Relaxed structures from a DFT study of gaseous MgF(OH); name: fluoro(hydroxo)magnesium

They can include metastable forms and fragments. An ion may have rearranged or come apart. Learned potentials proposed many of the starting structures.

The neutral form of MgF(OH) (1 F, 1 H, 1 Mg and 1 O atoms, singlet), relaxed in ωB97X-D3(BJ):
4
pbc="F F F"
Mg -0.217 0.182 -0.612
F -0.766 0.673 -2.208
O 0.321 -0.319 0.982
H 0.661 -0.536 1.839

The cation of MgF(OH) (1 F, 1 H, 1 Mg and 1 O atoms, charge +1, doublet), relaxed in ωB97X-D3(BJ):
4
pbc="F F F"
Mg -0.287 0.29 -0.701
F -0.678 0.517 -2.356
O 0.247 -0.083 1.239
H 0.718 -0.724 1.817

The anion of MgF(OH) (1 F, 1 H, 1 Mg and 1 O atoms, charge -1, doublet), relaxed in ωB97X-D3(BJ):
4
pbc="F F F"
Mg 0.231 -0.11 -0.764
F -0.968 0.486 -2.002
O 0.023 -0.018 1.099
H 0.714 -0.359 1.668
